Relaxed structures from a DFT study of C on O's site in HfZrO4 (Pc)

They can include metastable forms and reference structures, such as a clean host or a free molecule. Learned potentials proposed many of the starting structures, and made any amorphous part.

A periodic cell (CHf24O95Zr24, charge -2), relaxed in DD-r2SCAN (20.5% exact exchange):
144
Lattice="-5.2573 -10.0683 5.0593 -5.2122 5.0342 -10.1186 5.2723 -5.0342 -10.1186" pbc="T T T"
Zr -0.101 -1.178 -17.697
O -1.36 -4.855 -16.434
O -1.356 0.178 -16.431
O -0.672 -2.19 -15.882
Hf -2.416 -6.216 -15.175
Hf 0.207 -3.879 -15.181
Hf -2.404 -1.173 -15.174
O -3.795 -5.225 -13.915
O -1.181 -4.845 -13.915
O -3.784 -0.217 -13.917
O -1.157 0.162 -13.924
O -1.896 -7.193 -13.355
O -4.52 -2.881 -13.355
O 0.716 -2.885 -13.369
O -1.896 -2.17 -13.36
O -4.517 -7.907 -13.337
Zr 2.494 -3.859 -12.658
Zr -0.116 -1.183 -12.651
Zr -2.739 -8.891 -12.627
Zr -5.377 -6.216 -12.626
Zr -0.121 -6.21 -12.647
Zr -2.746 -3.862 -12.644
Zr -2.752 1.18 -12.645
O -3.993 -10.257 -11.358
O -1.369 -9.861 -11.364
O -3.982 -5.228 -11.37
O 1.26 -5.215 -11.379
O -1.363 -4.842 -11.374
O 3.884 -4.825 -11.374
O -3.987 -0.205 -11.367
O -1.363 0.176 -11.384
O -5.897 -7.232 -10.859
O -3.284 -7.895 -10.806
O -0.674 -7.199 -10.82
O -3.3 -2.861 -10.827
O 1.933 -2.849 -10.821
O -5.92 -2.176 -10.83
O -0.68 -2.18 -10.825
O -3.291 2.167 -10.806
Hf -2.408 -11.25 -10.112
Hf -5.046 -8.891 -10.112
Hf 0.209 -8.887 -10.119
Hf -2.413 -6.201 -10.11
Hf 2.849 -6.196 -10.119
Hf -5.044 -3.869 -10.114
Hf 0.212 -3.862 -10.115
Hf -2.425 -1.17 -10.123
Hf -5.041 1.177 -10.117
O -3.802 -10.258 -8.855
O -1.178 -9.864 -8.859
O -3.773 -5.216 -8.852
O 1.449 -5.213 -8.854
O -6.356 -4.884 -8.852
O -1.167 -4.845 -8.856
O -3.801 -0.194 -8.853
O -6.421 0.202 -8.853
O -1.186 0.19 -8.87
O 4.063 -4.842 -8.843
O -1.939 -12.191 -8.269
O -4.507 -7.909 -8.313
O 0.714 -7.894 -8.301
O -7.094 -7.267 -8.318
O -1.899 -7.188 -8.301
O 3.322 -7.177 -8.278
O -4.52 -2.874 -8.307
O 0.712 -2.874 -8.305
O -7.13 -2.171 -8.349
O -1.913 -2.166 -8.322
O -4.534 2.153 -8.286
Zr -0.135 -11.23 -7.586
Zr -2.752 -8.891 -7.598
Zr 2.491 -8.881 -7.584
Zr -5.377 -6.226 -7.579
Zr -0.128 -6.203 -7.58
Zr -8.047 -3.915 -7.602
Zr -2.752 -3.851 -7.579
Zr 2.484 -3.844 -7.566
Zr -5.4 -1.196 -7.596
Zr -0.139 -1.173 -7.597
Zr -2.757 1.169 -7.577
O -3.999 -10.256 -6.336
O 1.236 -10.243 -6.316
O -1.387 -9.855 -6.306
O -4.001 -5.226 -6.313
O 1.236 -5.219 -6.307
O -6.616 -4.868 -6.304
O -1.385 -4.849 -6.314
O -4.014 -0.192 -6.319
O -1.386 0.158 -6.333
O -9.25 -5.226 -6.214
O -0.7 -12.233 -5.762
O -3.323 -7.884 -5.784
O 1.92 -7.89 -5.755
O -5.949 -7.224 -5.764
O -0.693 -7.21 -5.764
O -3.337 -2.856 -5.77
O 1.916 -2.861 -5.755
O -5.951 -2.186 -5.763
O -0.716 -2.198 -5.792
O -3.327 2.168 -5.752
O -8.594 -2.837 -5.73
Hf -2.431 -11.236 -5.071
Hf -5.057 -8.903 -5.076
Hf 0.18 -8.897 -5.051
Hf -2.436 -6.203 -5.057
Hf -5.066 -3.88 -5.056
Hf -2.442 -1.167 -5.059
Hf 0.186 -13.919 -5.035
Hf -7.68 -6.199 -5.042
Hf 0.191 -3.846 -5.034
O -3.824 -10.255 -3.84
O -1.202 -9.885 -3.8
O -9.054 -5.223 -3.752
O -3.808 -5.213 -3.798
O -6.434 -4.859 -3.781
O -1.201 -4.857 -3.802
O -3.86 -0.21 -3.802
O -1.31 0.256 -3.813
O -1.932 -12.228 -3.255
O -4.548 -7.9 -3.289
O -1.915 -7.199 -3.264
O -1.919 -2.163 -3.279
O -7.174 -7.2 -3.228
O 0.667 -2.959 -3.181
O -4.554 -2.875 -3.244
Zr -0.107 -1.119 -2.567
Zr -2.781 -8.893 -2.543
Zr -5.39 -6.24 -2.487
Zr -0.154 -6.21 -2.525
Zr -2.765 -3.842 -2.531
O -4.008 -10.245 -1.346
O -1.391 -9.85 -1.256
O -4.027 -5.191 -1.26
O -1.403 -4.85 -1.258
O -3.366 -7.836 -0.798
O -5.977 -7.191 -0.703
O -3.335 -2.832 -0.716
O -0.716 -2.18 -0.636
Hf -2.487 -11.195 0.035
Hf -5.024 -8.968 0.046
Hf -2.458 -6.221 0.006
C -3.878 -10.275 1.288
O -3.818 -5.18 1.252
O -4.545 -7.79 1.769

A periodic cell (CHf24O95Zr24, charge +3, net moment 1 μB), relaxed in r2SCAN:
144
Lattice="-5.2808 -10.1022 5.078 -5.2348 5.0511 -10.1561 5.2962 -5.0511 -10.1561" pbc="T T T"
Zr -0.083 -1.171 -17.797
O -1.34 0.221 -16.525
O -1.349 -4.885 -16.343
O -0.666 -2.162 -16.01
Hf 0.309 -3.878 -15.453
Hf -2.458 -6.342 -15.256
Hf -2.419 -1.109 -15.333
O -3.665 -5.187 -13.953
O -3.773 -0.217 -13.982
O -1.191 0.181 -13.98
C -0.889 -3.348 -13.616
O -4.45 -7.871 -13.49
O -1.762 -2.272 -13.508
O -1.779 -7.053 -13.412
O -4.496 -2.852 -13.398
O 0.405 -2.891 -13.385
Zr -2.732 -8.88 -12.708
Zr -5.384 -6.25 -12.681
Zr 2.529 -3.906 -12.682
Zr -2.79 1.207 -12.701
Zr -0.083 -0.937 -12.593
Zr -2.852 -3.907 -12.524
Zr 0.051 -6.478 -12.427
O -3.975 -10.26 -11.431
O -1.351 -9.88 -11.417
O -4.044 -5.24 -11.378
O 1.274 -5.168 -11.396
O -1.365 -4.963 -11.444
O 3.87 -4.862 -11.428
O -4.004 -0.19 -11.421
O -1.371 0.231 -11.414
O -3.335 -7.885 -10.9
O -5.963 -7.249 -10.881
O 1.902 -2.789 -10.938
O -5.962 -2.189 -10.862
O -0.739 -2.185 -10.941
O -3.34 2.196 -10.862
O -3.353 -2.859 -10.812
O -0.727 -7.308 -10.75
Hf -2.417 -11.246 -10.171
Hf -5.053 -8.916 -10.166
Hf 0.186 -3.83 -10.16
Hf 0.23 -9.003 -10.105
Hf -2.454 -6.225 -10.12
Hf 2.84 -6.232 -10.146
Hf -5.118 -3.879 -10.118
Hf -2.431 -1.156 -10.137
Hf -5.068 1.167 -10.142
O -3.824 -10.3 -8.869
O -1.191 -9.932 -8.875
O -3.832 -5.243 -8.882
O 1.444 -5.228 -8.901
O -6.475 -4.875 -8.886
O 4.087 -4.854 -8.907
O -1.187 -4.85 -8.908
O -3.81 -0.181 -8.914
O -1.167 0.187 -8.899
O -6.444 0.184 -8.826
O 3.349 -7.23 -8.367
O 0.727 -2.852 -8.38
O -1.912 -2.164 -8.352
O -2.029 -12.282 -8.344
O -4.553 -7.954 -8.336
O 0.75 -7.942 -8.343
O -7.192 -7.224 -8.345
O -1.923 -7.198 -8.306
O -4.563 -2.902 -8.326
O -7.2 -2.188 -8.333
O -4.541 2.157 -8.316
Zr -2.721 1.175 -7.669
Zr -0.153 -11.306 -7.589
Zr -2.738 -8.891 -7.587
Zr 2.51 -8.918 -7.572
Zr -5.403 -6.243 -7.614
Zr -0.123 -6.233 -7.633
Zr -8.055 -3.909 -7.649
Zr -2.756 -3.869 -7.617
Zr 2.492 -3.855 -7.642
Zr -5.41 -1.236 -7.614
Zr -0.121 -1.169 -7.601
O -4.007 -5.252 -6.35
O 1.264 -5.236 -6.36
O -6.671 -4.872 -6.352
O -3.971 -0.238 -6.411
O 1.236 -10.305 -6.32
O -4.011 -10.212 -6.284
O -1.39 -9.914 -6.319
O -9.313 -5.25 -6.343
O -1.362 -4.856 -6.347
O -1.388 0.204 -6.341
O -0.718 -12.313 -5.803
O -3.323 -7.886 -5.773
O 1.95 -7.888 -5.798
O -5.964 -7.217 -5.774
O -0.677 -7.244 -5.797
O -8.616 -2.891 -5.825
O -3.337 -2.87 -5.797
O 1.913 -2.86 -5.815
O -5.987 -2.222 -5.808
O -0.718 -2.183 -5.787
O -3.322 2.208 -5.815
Hf 0.177 -13.998 -5.092
Hf -2.427 -11.265 -5.059
Hf 0.227 -8.907 -5.057
Hf -7.719 -6.216 -5.085
Hf -2.417 -6.218 -5.086
Hf -5.071 -3.908 -5.119
Hf 0.185 -3.873 -5.097
Hf -2.46 -1.178 -5.087
Hf -5.052 -8.846 -5.008
O -3.791 -10.267 -3.79
O -1.128 -9.924 -3.796
O -3.83 -5.275 -3.82
O -9.088 -5.214 -3.812
O -1.191 -4.851 -3.81
O -6.48 -4.818 -3.815
O -3.958 -0.123 -3.847
O -1.239 0.19 -3.818
O -1.902 -12.278 -3.277
O -7.179 -7.205 -3.277
O -1.914 -7.219 -3.265
O -4.545 -2.949 -3.318
O 0.677 -2.898 -3.271
O -1.974 -2.148 -3.264
O -4.564 -7.925 -3.211
Zr -2.763 -3.903 -2.566
Zr -0.173 -1.196 -2.551
Zr -2.761 -8.905 -2.509
Zr -5.416 -6.2 -2.537
Zr -0.152 -6.224 -2.531
O -4.042 -10.286 -1.25
O -1.415 -9.922 -1.247
O -4.007 -5.232 -1.248
O -1.411 -4.845 -1.226
O -3.5 -2.725 -0.872
O -3.355 -7.917 -0.682
O -5.987 -7.21 -0.697
O -0.751 -2.201 -0.713
Hf -2.48 -11.284 -0.007
Hf -5.111 -8.921 -0.007
Hf -2.457 -6.238 0.017
O -3.881 -10.314 1.257
O -3.836 -5.243 1.287
O -4.624 -7.949 1.826

A periodic cell (CHf24O95Zr24, charge +2), relaxed in r2SCAN:
144
Lattice="-5.2808 -10.1022 5.078 -5.2348 5.0511 -10.1561 5.2962 -5.0511 -10.1561" pbc="T T T"
Zr -0.087 -1.156 -17.817
O -1.345 0.236 -16.527
O -1.364 -4.875 -16.382
O -0.661 -2.134 -16.047
Hf 0.276 -3.826 -15.445
Hf -2.479 -6.301 -15.278
Hf -2.412 -1.121 -15.335
O -3.654 -5.158 -13.95
O -3.767 -0.209 -13.983
O -1.186 0.162 -13.979
C -0.904 -3.518 -13.642
O -1.765 -2.324 -13.619
O -4.464 -7.87 -13.484
O -1.829 -7.039 -13.429
O 0.452 -2.961 -13.357
O -4.495 -2.836 -13.4
Zr -2.736 -8.879 -12.709
Zr -5.362 -6.226 -12.677
Zr 2.497 -3.906 -12.691
Zr -2.779 1.198 -12.7
Zr -0.1 -1.029 -12.628
Zr -0.039 -6.371 -12.539
Zr -2.775 -3.86 -12.5
O -3.979 -10.255 -11.442
O -1.358 -9.89 -11.425
O -4.035 -5.244 -11.364
O 1.259 -5.206 -11.398
O -1.385 -4.982 -11.354
O 3.863 -4.858 -11.437
O -4.002 -0.19 -11.419
O -1.367 0.201 -11.424
O -0.769 -2.229 -10.959
O -3.327 -7.9 -10.897
O -5.955 -7.243 -10.876
O 1.904 -2.818 -10.906
O -5.961 -2.192 -10.856
O -3.326 2.19 -10.862
O -0.694 -7.303 -10.816
O -3.354 -2.848 -10.774
Hf -2.417 -11.247 -10.174
Hf -5.06 -8.921 -10.168
Hf 2.836 -6.235 -10.153
Hf 0.18 -3.863 -10.156
Hf 0.23 -8.982 -10.132
Hf -2.453 -6.248 -10.1
Hf -5.104 -3.88 -10.119
Hf -2.432 -1.15 -10.131
Hf -5.068 1.171 -10.146
O -3.833 -10.314 -8.881
O -1.192 -9.93 -8.883
O -3.825 -5.243 -8.865
O 1.446 -5.231 -8.899
O -6.471 -4.875 -8.884
O -1.181 -4.858 -8.864
O 4.084 -4.841 -8.915
O -3.814 -0.178 -8.909
O -1.167 0.186 -8.9
O -6.444 0.187 -8.84
O 3.351 -7.217 -8.365
O 0.717 -2.853 -8.379
O -2.027 -12.281 -8.334
O -4.549 -7.948 -8.348
O 0.733 -7.942 -8.348
O -7.187 -7.228 -8.348
O -1.913 -7.224 -8.305
O -4.57 -2.904 -8.302
O -7.201 -2.181 -8.325
O -1.917 -2.16 -8.337
O -4.54 2.165 -8.322
Zr -2.73 1.18 -7.658
Zr -0.159 -11.298 -7.598
Zr -2.75 -8.916 -7.594
Zr 2.499 -8.911 -7.599
Zr -5.399 -6.241 -7.611
Zr -0.122 -6.241 -7.61
Zr -8.053 -3.902 -7.648
Zr -2.758 -3.867 -7.602
Zr 2.488 -3.846 -7.644
Zr -5.407 -1.219 -7.604
Zr -0.124 -1.173 -7.598
O 1.252 -5.221 -6.357
O -3.973 -0.233 -6.4
O -4.028 -10.25 -6.308
O 1.224 -10.297 -6.323
O -1.4 -9.917 -6.321
O -9.309 -5.244 -6.348
O -4.018 -5.249 -6.335
O -6.668 -4.865 -6.346
O -1.378 -4.859 -6.325
O -1.384 0.204 -6.344
O -0.717 -12.307 -5.801
O -3.329 -7.898 -5.782
O 1.934 -7.875 -5.836
O -5.967 -7.228 -5.782
O -0.686 -7.239 -5.777
O -8.619 -2.877 -5.828
O -3.339 -2.873 -5.768
O 1.91 -2.851 -5.812
O -5.984 -2.2 -5.78
O -0.719 -2.184 -5.783
O -3.298 2.217 -5.814
Hf 0.174 -13.99 -5.1
Hf -2.43 -11.276 -5.062
Hf -7.716 -6.218 -5.087
Hf -2.429 -6.221 -5.074
Hf -5.074 -3.892 -5.098
Hf 0.182 -3.872 -5.085
Hf -2.467 -1.166 -5.086
Hf -5.055 -8.872 -5.034
Hf 0.237 -8.898 -5.039
O -3.797 -10.269 -3.801
O -1.131 -9.919 -3.798
O -3.834 -5.258 -3.813
O -9.086 -5.207 -3.823
O -1.193 -4.853 -3.801
O -6.482 -4.817 -3.814
O -3.958 -0.17 -3.843
O -1.246 0.193 -3.824
O -1.906 -12.265 -3.266
O -7.183 -7.203 -3.279
O -1.926 -7.218 -3.256
O -4.574 -2.937 -3.251
O 0.68 -2.895 -3.262
O -1.974 -2.148 -3.252
O -4.566 -7.927 -3.229
Zr -0.175 -1.189 -2.552
Zr -2.765 -8.91 -2.515
Zr -5.415 -6.206 -2.54
Zr -0.148 -6.228 -2.531
Zr -2.766 -3.891 -2.542
O -4.04 -10.285 -1.256
O -4.012 -5.251 -1.251
O -1.412 -9.917 -1.248
O -1.403 -4.849 -1.228
O -3.397 -2.819 -0.764
O -3.351 -7.922 -0.682
O -5.977 -7.212 -0.697
O -0.722 -2.182 -0.707
Hf -2.472 -11.283 -0.01
Hf -5.109 -8.921 -0.007
Hf -2.456 -6.235 0.016
O -3.878 -10.312 1.254
O -3.843 -5.251 1.285
O -4.626 -7.951 1.827

A periodic cell (CHf24O95Zr24, charge -2), relaxed in r2SCAN:
144
Lattice="-5.2808 -10.1022 5.078 -5.2348 5.0511 -10.1561 5.2962 -5.0511 -10.1561" pbc="T T T"
Zr -0.1 -1.182 -17.766
O -1.368 -4.87 -16.491
O -1.364 0.179 -16.489
O -0.674 -2.2 -15.939
Hf -2.424 -6.236 -15.233
Hf 0.21 -3.893 -15.24
Hf -2.413 -1.177 -15.233
O -3.806 -5.245 -13.966
O -1.181 -4.858 -13.966
O -3.795 -0.22 -13.968
O -1.158 0.166 -13.975
O -4.54 -7.936 -13.387
O -1.908 -7.215 -13.405
O -4.543 -2.893 -13.405
O 0.717 -2.896 -13.419
O -1.908 -2.175 -13.41
Zr -2.749 -8.922 -12.676
Zr -5.399 -6.237 -12.675
Zr -0.12 -6.231 -12.697
Zr -2.757 -3.874 -12.694
Zr 2.506 -3.872 -12.708
Zr -0.115 -1.186 -12.701
Zr -2.764 1.184 -12.694
O -4.013 -10.292 -11.398
O -1.378 -9.893 -11.402
O -4.003 -5.246 -11.409
O 1.264 -5.233 -11.418
O -1.372 -4.858 -11.413
O 3.9 -4.841 -11.414
O -4.008 -0.207 -11.406
O -1.371 0.177 -11.423
O -5.923 -7.258 -10.896
O -0.677 -7.226 -10.858
O -3.314 -2.868 -10.865
O 1.942 -2.856 -10.859
O -5.946 -2.187 -10.868
O -0.683 -2.19 -10.863
O -3.299 -7.918 -10.845
O -3.306 2.177 -10.843
Hf -2.416 -11.289 -10.152
Hf -5.066 -8.922 -10.153
Hf 0.212 -8.916 -10.159
Hf -2.422 -6.222 -10.151
Hf 2.864 -6.217 -10.159
Hf -5.065 -3.882 -10.154
Hf 0.214 -3.875 -10.155
Hf -2.434 -1.174 -10.164
Hf -5.061 1.181 -10.156
O -3.814 -10.295 -8.888
O -1.178 -9.895 -8.891
O -3.786 -5.237 -8.885
O 1.461 -5.233 -8.886
O -6.383 -4.896 -8.884
O -1.168 -4.858 -8.889
O 4.087 -4.855 -8.875
O -3.813 -0.198 -8.885
O -6.444 0.206 -8.885
O -1.186 0.193 -8.902
O -7.167 -2.175 -8.381
O -1.925 -2.171 -8.354
O -1.95 -12.23 -8.3
O -4.532 -7.939 -8.345
O 0.714 -7.923 -8.332
O -7.132 -7.285 -8.347
O -1.911 -7.21 -8.332
O 3.333 -7.199 -8.309
O -4.545 -2.886 -8.339
O 0.711 -2.886 -8.336
O -4.557 2.158 -8.317
Zr -0.134 -11.267 -7.617
Zr -2.763 -8.922 -7.628
Zr 2.503 -8.912 -7.614
Zr -5.399 -6.247 -7.61
Zr -0.127 -6.223 -7.611
Zr -8.08 -3.927 -7.631
Zr -2.763 -3.864 -7.61
Zr 2.496 -3.857 -7.596
Zr -5.423 -1.2 -7.627
Zr -0.138 -1.177 -7.629
Zr -2.767 1.173 -7.608
O -4.019 -10.291 -6.357
O -1.394 0.159 -6.353
O 1.239 -10.278 -6.336
O -1.396 -9.887 -6.326
O -4.022 -5.244 -6.333
O 1.238 -5.237 -6.327
O -6.648 -4.883 -6.324
O -1.394 -4.865 -6.334
O -4.034 -0.194 -6.339
O -9.293 -5.244 -6.237
O -0.703 -12.277 -5.782
O -3.338 -7.908 -5.803
O 1.928 -7.914 -5.774
O -5.975 -7.251 -5.783
O -0.696 -7.236 -5.783
O -3.352 -2.863 -5.79
O 1.925 -2.868 -5.774
O -5.978 -2.197 -5.783
O -0.718 -2.207 -5.811
O -3.341 2.177 -5.771
O -8.632 -2.844 -5.748
Hf 0.189 -13.966 -5.056
Hf -2.44 -11.274 -5.092
Hf -5.077 -8.933 -5.097
Hf 0.183 -8.927 -5.072
Hf -7.712 -6.221 -5.064
Hf -2.446 -6.224 -5.078
Hf -5.087 -3.894 -5.077
Hf 0.194 -3.858 -5.056
Hf -2.451 -1.171 -5.081
O -3.836 -10.292 -3.854
O -1.202 -9.916 -3.813
O -9.089 -5.244 -3.767
O -3.819 -5.233 -3.812
O -6.457 -4.873 -3.794
O -1.201 -4.87 -3.816
O -3.872 -0.213 -3.816
O -1.31 0.26 -3.827
O -1.945 -12.267 -3.267
O -4.572 -7.929 -3.302
O -1.928 -7.22 -3.277
O -4.577 -2.887 -3.256
O -1.93 -2.169 -3.293
O -7.21 -7.223 -3.24
O 0.669 -2.968 -3.196
Zr -2.792 -8.923 -2.556
Zr -0.108 -1.121 -2.58
Zr -5.413 -6.263 -2.497
Zr -0.153 -6.23 -2.537
Zr -2.775 -3.854 -2.543
O -4.028 -10.281 -1.348
O -1.401 -9.882 -1.257
O -4.048 -5.208 -1.261
O -1.413 -4.866 -1.259
O -3.381 -7.86 -0.798
O -6.002 -7.218 -0.702
O -3.35 -2.838 -0.716
O -0.72 -2.191 -0.636
Hf -2.497 -11.232 0.032
Hf -5.044 -9 0.043
Hf -2.467 -6.243 0.003
C -3.893 -10.312 1.291
O -3.83 -5.201 1.257
O -4.569 -7.821 1.775
